Relaxed structures: P6/mmm NdGa2(0001) on I41/amd ThSiO4(100)

6 cells of NdGa2(0001) on 2 of ThSiO4(100), with [1-100] along [010]; the film is strained by −0.3% and −2.8% in the plane and +2.1% along its normal. The learned potential PET-MAD placed the film on the substrate, for up to three pairs of terminations. DFT then relaxed up to 6 Å on each side of the interface, with the rest of the substrate held and the rest of the film rigid, and the same atoms of each slab alone.

The interface (36 Ga, 18 Nd, 96 O, 24 Si and 24 Th atoms), relaxed in r2SCAN+rVV10:
198
Lattice="0 7.1245 0 -12.6614 0 0 0 0 46.08" pbc="T T F"
O -7.477 3.557 6.642
O -1.147 3.557 6.642
O -6.775 7.122 6.639
O -0.444 7.122 6.639
O -9.014 1.237 7.74
O -2.684 1.237 7.74
O -11.563 2.316 7.737
O -5.233 2.316 7.737
O -11.565 4.799 7.734
O -5.234 4.799 7.734
O -9.013 5.877 7.736
O -2.683 5.877 7.736
Si -12.649 3.557 7.754
Th -9.38 3.558 7.836
Si -6.319 3.557 7.754
Th -3.05 3.558 7.836
Th -11.2 7.118 7.837
Si -7.93 7.12 7.755
Th -4.869 7.118 7.837
Si -1.599 7.12 7.755
O -7.302 3.561 9.11
O -0.971 3.561 9.11
O -6.94 7.122 9.107
O -0.61 7.122 9.107
O -10.009 3.563 10.091
O -3.679 3.563 10.091
O -10.567 7.12 10.091
O -4.236 7.12 10.091
Si -11.069 3.56 11.347
Si -4.738 3.56 11.347
Si -9.507 7.119 11.346
Si -3.176 7.119 11.346
O -8.467 1.256 11.36
O -2.136 1.256 11.36
O -12.108 2.298 11.361
O -5.777 2.298 11.361
Th -7.896 3.557 11.363
Th -1.565 3.557 11.363
O -12.109 4.82 11.363
O -5.778 4.82 11.363
O -8.466 5.859 11.361
O -2.135 5.859 11.361
Th -6.349 7.122 11.361
Th -0.019 7.122 11.361
O -10.54 0 12.612
O -4.21 0 12.612
O -10.035 3.562 12.612
O -3.704 3.562 12.612
O -6.869 0 13.653
O -0.539 0 13.653
O -7.375 3.562 13.653
O -1.044 3.562 13.653
Th -11.079 0 14.913
Si -7.913 0 14.913
Th -4.748 0 14.913
Si -1.583 0 14.913
O -8.957 1.261 14.913
O -2.627 1.261 14.913
O -11.617 2.302 14.913
O -5.287 2.302 14.913
Th -9.496 3.562 14.913
Si -6.331 3.562 14.913
Th -3.165 3.562 14.913
Si 0 3.562 14.913
O -11.617 4.823 14.913
O -5.287 4.823 14.913
O -8.957 5.864 14.913
O -2.627 5.864 14.913
O -6.869 0 16.174
O -0.539 0 16.174
O -7.375 3.562 16.174
O -1.044 3.562 16.174
O -10.54 0 17.215
O -4.21 0 17.215
O -10.035 3.562 17.215
O -3.704 3.562 17.215
Si -9.496 0 18.476
Th -6.331 0 18.476
Si -3.165 0 18.476
Th 0 0 18.476
O -8.452 1.261 18.476
O -2.121 1.261 18.476
O -12.123 2.302 18.476
O -5.792 2.302 18.476
Si -11.079 3.562 18.476
Th -7.913 3.562 18.476
Si -4.748 3.562 18.476
Th -1.583 3.562 18.476
O -12.123 4.823 18.476
O -5.792 4.823 18.476
O -8.452 5.864 18.476
O -2.121 5.864 18.476
O -10.54 0 19.736
O -4.21 0 19.736
O -10.035 3.562 19.736
O -3.704 3.562 19.736
O -6.869 0 20.777
O -0.539 0 20.777
O -7.375 3.562 20.777
O -1.044 3.562 20.777
Th -4.745 0.003 22.038
Si -1.581 0.011 22.038
O -2.624 1.27 22.015
O -11.611 2.314 22.05
O -5.286 2.292 22.014
Si -12.659 3.572 22.036
Th -9.495 3.565 22.037
Si -6.329 3.551 22.036
Th -3.164 3.56 22.037
O -11.617 4.832 22.014
O -8.954 5.854 22.015
Th -11.075 7.121 22.037
Si -7.911 7.113 22.038
O -8.96 1.247 22.054
O -5.28 4.81 22.051
O -2.63 5.877 22.054
O -0.532 0.05 23.295
O -7.374 3.512 23.296
O -1.043 3.612 23.296
O -6.862 7.073 23.295
O -4.181 0.184 24.348
O -3.717 3.383 24.345
O -10.048 3.739 24.346
O -10.512 6.936 24.347
O -8.44 1.17 25.364
O -12.123 2.385 25.363
O -5.792 4.735 25.364
O -2.109 5.95 25.365
Th -12.608 0.131 25.595
Si -3.135 0.071 25.602
Th -7.95 3.422 25.592
Si -4.762 3.494 25.6
Si -11.093 3.625 25.6
Th -1.619 3.697 25.591
Si -9.466 7.049 25.601
Th -6.277 6.989 25.594
O -2.086 1.323 25.865
O -5.806 2.238 25.859
O -12.136 4.881 25.86
O -8.417 5.797 25.864
O -10.479 0.055 26.869
O -10.08 3.497 26.869
O -3.749 3.623 26.868
O -4.149 7.065 26.871
Nd -1.933 1.688 28.593
Nd -10.243 1.773 28.632
Nd -5.875 1.862 28.574
Nd -12.208 5.254 28.575
Nd -3.909 5.344 28.632
Nd -8.266 5.432 28.591
Ga -8.109 2.997 30.632
Ga -1.779 4.12 30.647
Ga -6.03 6.56 30.641
Ga -12.36 0.557 30.656
Ga -8.131 0.6 30.731
Ga -12.339 2.956 30.713
Ga -6.008 4.161 30.724
Ga -1.8 6.518 30.718
Ga -3.913 0.577 30.779
Ga -3.897 2.977 30.773
Ga -10.227 4.138 30.783
Ga -10.243 6.538 30.77
Nd -10.235 1.777 32.9
Nd -6.021 1.788 32.898
Nd -1.785 1.768 32.901
Nd -12.351 5.329 32.899
Nd -8.115 5.349 32.9
Nd -3.905 5.339 32.9
Ga -12.344 0.583 35.033
Ga -8.124 0.583 35.033
Ga -3.904 0.583 35.033
Ga -12.344 2.972 35.033
Ga -8.124 2.972 35.033
Ga -3.903 2.972 35.033
Ga -10.234 4.145 35.033
Ga -6.014 4.145 35.033
Ga -1.793 4.145 35.033
Ga -10.234 6.535 35.033
Ga -6.013 6.535 35.033
Ga -1.793 6.535 35.033
Nd -10.226 1.775 37.283
Nd -6.006 1.775 37.283
Nd -1.785 1.775 37.283
Nd -12.336 5.337 37.283
Nd -8.116 5.337 37.283
Nd -3.896 5.337 37.283
Ga -12.342 0.569 39.311
Ga -8.121 0.569 39.311
Ga -3.901 0.569 39.311
Ga -12.341 2.964 39.308
Ga -8.121 2.964 39.308
Ga -3.9 2.964 39.308
Ga -10.231 4.131 39.311
Ga -6.011 4.131 39.311
Ga -1.79 4.131 39.311
Ga -10.231 6.526 39.308
Ga -6.01 6.526 39.308
Ga -1.79 6.526 39.308

The strained slab of P6/mmm NdGa2(0001) alone (36 Ga and 18 Nd atoms), relaxed in r2SCAN+rVV10:
54
Lattice="0 7.1245 0 -12.6614 0 0 0 0 24" pbc="T T F"
Nd -10.112 1.789 6.78
Nd -5.891 1.79 6.78
Nd -1.673 1.79 6.78
Nd -12.221 5.353 6.78
Nd -8.003 5.353 6.78
Nd -3.782 5.352 6.78
Ga -12.223 2.979 8.653
Ga -8.002 2.979 8.653
Ga -3.782 2.98 8.656
Ga -10.112 6.542 8.656
Ga -5.892 6.542 8.654
Ga -1.671 6.541 8.654
Ga -12.223 0.588 8.961
Ga -8.002 0.588 8.961
Ga -3.781 0.588 8.96
Ga -10.112 4.15 8.961
Ga -5.892 4.151 8.961
Ga -1.671 4.15 8.961
Nd -10.112 1.782 11.027
Nd -5.891 1.783 11.027
Nd -1.671 1.783 11.027
Nd -12.222 5.345 11.027
Nd -8.002 5.345 11.027
Nd -3.781 5.345 11.027
Ga -12.224 0.585 13.167
Ga -8.004 0.585 13.167
Ga -3.783 0.585 13.167
Ga -12.224 2.975 13.167
Ga -8.003 2.975 13.167
Ga -3.783 2.975 13.167
Ga -10.114 4.147 13.167
Ga -5.893 4.147 13.167
Ga -1.673 4.147 13.167
Ga -10.114 6.537 13.167
Ga -5.893 6.537 13.167
Ga -1.673 6.537 13.167
Nd -10.106 1.778 15.417
Nd -5.885 1.778 15.417
Nd -1.665 1.778 15.417
Nd -12.216 5.34 15.417
Nd -7.996 5.34 15.417
Nd -3.775 5.34 15.417
Ga -12.221 0.572 17.445
Ga -8.001 0.572 17.445
Ga -3.78 0.572 17.445
Ga -12.221 2.967 17.442
Ga -8 2.967 17.442
Ga -3.78 2.967 17.442
Ga -10.111 4.134 17.445
Ga -5.891 4.134 17.445
Ga -1.67 4.134 17.445
Ga -10.111 6.529 17.442
Ga -5.89 6.529 17.442
Ga -1.669 6.529 17.442

The interface (36 Ga, 18 Nd, 96 O, 24 Si and 24 Th atoms), relaxed in r2SCAN+rVV10:
198
Lattice="0 7.1245 0 -12.6614 0 0 0 0 48" pbc="T T F"
O -7.477 3.557 7.414
O -1.147 3.557 7.414
O -6.775 7.122 7.411
O -0.444 7.122 7.411
O -9.014 1.237 8.512
O -2.684 1.237 8.512
O -11.563 2.316 8.509
O -5.233 2.316 8.509
Si -12.649 3.557 8.526
Si -6.319 3.557 8.526
O -11.565 4.799 8.506
O -5.234 4.799 8.506
O -9.013 5.877 8.508
O -2.683 5.877 8.508
Si -7.93 7.12 8.527
Si -1.599 7.12 8.527
Th -9.38 3.558 8.608
Th -3.05 3.558 8.608
Th -11.2 7.118 8.608
Th -4.869 7.118 8.608
O -7.302 3.561 9.882
O -0.971 3.561 9.882
O -6.94 7.122 9.879
O -0.61 7.122 9.879
O -10.009 3.563 10.863
O -3.679 3.563 10.863
O -10.567 7.12 10.863
O -4.236 7.12 10.863
O -8.467 1.256 12.132
O -2.136 1.256 12.132
O -12.108 2.298 12.133
O -5.777 2.298 12.133
Si -11.069 3.56 12.119
Th -7.896 3.557 12.135
Si -4.738 3.56 12.119
Th -1.565 3.557 12.135
O -12.109 4.82 12.135
O -5.778 4.82 12.135
O -8.466 5.859 12.133
O -2.135 5.859 12.133
Si -9.507 7.119 12.118
Th -6.349 7.122 12.133
Si -3.176 7.119 12.118
Th -0.019 7.122 12.133
O -10.54 0 13.384
O -4.21 0 13.384
O -10.035 3.562 13.384
O -3.704 3.562 13.384
O -6.869 0 14.425
O -0.539 0 14.425
O -7.375 3.562 14.425
O -1.044 3.562 14.425
Th -11.079 0 15.685
Si -7.913 0 15.685
Th -4.748 0 15.685
Si -1.583 0 15.685
O -8.957 1.261 15.685
O -2.627 1.261 15.685
O -11.617 2.302 15.685
O -5.287 2.302 15.685
Th -9.496 3.562 15.685
Si -6.331 3.562 15.685
Th -3.165 3.562 15.685
Si 0 3.562 15.685
O -11.617 4.823 15.685
O -5.287 4.823 15.685
O -8.957 5.864 15.685
O -2.627 5.864 15.685
O -6.869 0 16.946
O -0.539 0 16.946
O -7.375 3.562 16.946
O -1.044 3.562 16.946
O -10.54 0 17.987
O -4.21 0 17.987
O -10.035 3.562 17.987
O -3.704 3.562 17.987
Si -9.496 0 19.248
Th -6.331 0 19.248
Si -3.165 0 19.248
Th 0 0 19.248
O -8.452 1.261 19.248
O -2.121 1.261 19.248
O -12.123 2.302 19.248
O -5.792 2.302 19.248
Si -11.079 3.562 19.248
Th -7.913 3.562 19.248
Si -4.748 3.562 19.248
Th -1.583 3.562 19.248
O -12.123 4.823 19.248
O -5.792 4.823 19.248
O -8.452 5.864 19.248
O -2.121 5.864 19.248
O -10.54 0 20.508
O -4.21 0 20.508
O -10.035 3.562 20.508
O -3.704 3.562 20.508
O -6.869 0 21.549
O -0.539 0 21.549
O -7.375 3.562 21.549
O -1.044 3.562 21.549
Th -11.078 -0.001 22.796
Si -7.902 0 22.826
Th -4.748 0 22.796
Si -1.571 -0.001 22.826
O -8.949 1.258 22.817
O -2.617 1.259 22.815
O -11.626 2.303 22.817
O -5.296 2.303 22.815
Th -9.496 3.562 22.796
Si -6.343 3.562 22.826
Th -3.166 3.562 22.796
Si -0.012 3.561 22.826
O -11.627 4.821 22.816
O -5.295 4.82 22.817
O -8.948 5.865 22.815
O -2.619 5.866 22.817
O -6.847 0.001 24.083
O -7.397 3.563 24.083
O -1.067 3.56 24.083
O -0.516 7.122 24.083
O -4.197 0.007 25.078
O -10.047 3.569 25.078
O -3.716 3.553 25.078
O -10.528 7.114 25.078
Si -9.439 0.051 26.296
O -2.091 1.22 26.334
O -8.37 1.284 26.277
O -12.205 2.275 26.276
O -5.822 2.338 26.332
Si -11.136 3.507 26.296
Si -4.805 3.614 26.296
O -12.153 4.782 26.333
O -5.875 4.846 26.277
O -2.039 5.837 26.276
O -8.422 5.9 26.334
Si -3.108 7.069 26.296
Th -6.269 0.034 26.397
Th -1.645 3.525 26.397
Th -7.975 3.596 26.397
Th -12.599 7.087 26.397
O -10.485 0.158 27.528
O -10.09 3.399 27.528
O -3.759 3.721 27.528
O -4.154 6.961 27.527
Ga -10.297 0.521 29.468
Ga -10.284 3.036 29.468
Ga -3.953 4.083 29.468
Ga -3.967 6.598 29.468
Ga -1.807 0.612 29.749
Ga -6.113 2.944 29.746
Ga -12.444 4.174 29.746
Ga -8.138 6.506 29.749
Ga -6.12 0.593 29.829
Ga -1.8 2.963 29.833
Ga -8.131 4.155 29.833
Ga -12.451 6.525 29.83
Nd -12.326 1.783 31.639
Nd -8.254 1.773 31.64
Nd -3.961 1.778 31.627
Nd -10.291 5.34 31.627
Nd -5.995 5.336 31.638
Nd -1.923 5.346 31.641
Ga -10.292 0.583 33.809
Ga -6.071 0.583 33.809
Ga -1.851 0.583 33.809
Ga -10.292 2.973 33.809
Ga -6.071 2.973 33.809
Ga -1.851 2.973 33.809
Ga -12.402 4.145 33.809
Ga -8.182 4.145 33.809
Ga -3.961 4.145 33.809
Ga -12.402 6.535 33.809
Ga -8.181 6.535 33.809
Ga -3.961 6.535 33.809
Nd -12.393 1.778 36.059
Nd -8.173 1.778 36.059
Nd -3.952 1.778 36.059
Nd -10.283 5.34 36.059
Nd -6.063 5.34 36.059
Nd -1.842 5.34 36.059
Ga -10.287 0.58 38.391
Ga -6.067 0.58 38.391
Ga -1.847 0.58 38.391
Ga -10.288 2.973 38.421
Ga -6.068 2.973 38.421
Ga -1.847 2.973 38.421
Ga -12.398 4.142 38.391
Ga -8.177 4.142 38.391
Ga -3.957 4.142 38.391
Ga -12.398 6.535 38.421
Ga -8.178 6.535 38.421
Ga -3.957 6.535 38.421
Nd -12.4 1.781 40.428
Nd -8.18 1.781 40.428
Nd -3.959 1.781 40.428
Nd -10.29 5.343 40.428
Nd -6.069 5.343 40.428
Nd -1.849 5.343 40.428

The strained slab of P6/mmm NdGa2(0001) alone (36 Ga and 18 Nd atoms), relaxed in r2SCAN+rVV10:
54
Lattice="0 7.1245 0 -12.6614 0 0 0 0 24" pbc="T T F"
Ga -10.294 0.581 6.709
Ga -6.074 0.581 6.71
Ga -1.854 0.581 6.709
Ga -10.294 2.976 6.709
Ga -6.074 2.976 6.709
Ga -1.853 2.976 6.709
Ga -12.405 4.143 6.709
Ga -8.184 4.143 6.709
Ga -3.964 4.143 6.709
Ga -12.405 6.539 6.709
Ga -8.184 6.539 6.709
Ga -3.964 6.539 6.709
Nd -12.405 1.779 8.621
Nd -8.184 1.779 8.621
Nd -3.964 1.779 8.621
Nd -10.295 5.341 8.621
Nd -6.074 5.341 8.621
Nd -1.854 5.341 8.621
Ga -10.296 0.585 10.826
Ga -6.076 0.585 10.826
Ga -1.855 0.585 10.826
Ga -10.296 2.975 10.826
Ga -6.075 2.975 10.826
Ga -1.855 2.975 10.826
Ga -12.406 4.147 10.826
Ga -8.186 4.147 10.826
Ga -3.965 4.147 10.826
Ga -12.406 6.537 10.826
Ga -8.185 6.537 10.826
Ga -3.965 6.537 10.826
Nd -12.398 1.779 13.076
Nd -8.177 1.779 13.076
Nd -3.957 1.779 13.076
Nd -10.287 5.341 13.076
Nd -6.067 5.341 13.076
Nd -1.846 5.341 13.076
Ga -10.292 0.581 15.408
Ga -6.071 0.581 15.408
Ga -1.851 0.581 15.408
Ga -10.292 2.974 15.438
Ga -6.072 2.974 15.438
Ga -1.851 2.974 15.438
Ga -12.402 4.143 15.408
Ga -8.181 4.143 15.408
Ga -3.961 4.143 15.408
Ga -12.402 6.537 15.438
Ga -8.182 6.537 15.438
Ga -3.962 6.537 15.438
Nd -12.404 1.782 17.445
Nd -8.184 1.782 17.445
Nd -3.963 1.782 17.445
Nd -10.294 5.345 17.445
Nd -6.074 5.345 17.445
Nd -1.853 5.345 17.445
